Relaxed structures: F-43m ZnTe(110) on Fm-3m LiI(110)

1 cell of ZnTe(110) on 1 of LiI(110), with [1-10] along [1-10]; the film is strained by −1.9% and −1.9% in the plane and +1.5% along its normal. The learned potential PET-MAD placed the film on the substrate, for up to three pairs of terminations. DFT then relaxed up to 6 Å on each side of the interface, with the rest of the substrate held and the rest of the film rigid, and the same atoms of each slab alone.

The interface (9 I, 9 Li, 9 Te and 9 Zn atoms), relaxed in r2SCAN+rVV10:
36
Lattice="4.2215 0 0 0 5.9701 0 0 0 50.4" pbc="T T F"
I 0.007 2.985 6.888
Li 0.002 0.009 7.316
Li 2.121 2.994 8.813
I 2.113 0.003 9.098
I 4.22 2.979 11.142
Li 0.001 0.003 11.229
I 2.111 0 13.227
Li 2.111 2.985 13.227
Li 0 0 15.338
I 0 2.985 15.338
I 2.111 0 17.449
Li 2.111 2.985 17.449
Li 4.212 0.016 19.505
I 4.214 2.992 19.535
I 2.095 0.011 21.587
Li 2.088 3.045 21.675
Li 4.204 0.112 23.602
I 4.194 2.943 23.677
Te 2.074 5.823 25.782
Zn 4.185 4.308 26.09
Zn 2.07 1.173 28.024
Te 4.181 2.705 28.104
Te 2.069 5.717 30.237
Zn 4.18 4.194 30.263
Zn 2.068 1.198 32.429
Te 4.178 2.724 32.429
Zn 4.179 4.183 34.612
Te 2.067 5.71 34.612
Zn 2.068 1.198 36.795
Te 4.178 2.724 36.795
Zn 4.178 4.194 38.943
Te 2.066 5.729 38.996
Te 4.173 2.715 41.111
Zn 2.064 1.169 41.249
Zn 4.167 4.652 42.796
Te 2.057 5.883 43.552

The strained slab of F-43m ZnTe(110) alone (9 Te and 9 Zn atoms), relaxed in r2SCAN+rVV10:
18
Lattice="4.2215 0 0 0 5.9701 0 0 0 32" pbc="T T F"
Te 2.058 5.893 7.059
Zn 4.166 4.665 7.814
Zn 2.06 1.181 9.364
Te 4.17 2.726 9.5
Te 2.061 5.737 11.614
Zn 4.173 4.202 11.669
Zn 2.064 1.201 13.818
Te 4.174 2.728 13.818
Zn 4.175 4.186 16.001
Te 2.064 5.713 16.001
Zn 2.064 1.201 18.184
Te 4.174 2.728 18.184
Zn 4.174 4.198 20.332
Te 2.063 5.733 20.385
Te 4.17 2.718 22.5
Zn 2.061 1.173 22.638
Zn 4.163 4.655 24.185
Te 2.054 5.886 24.941
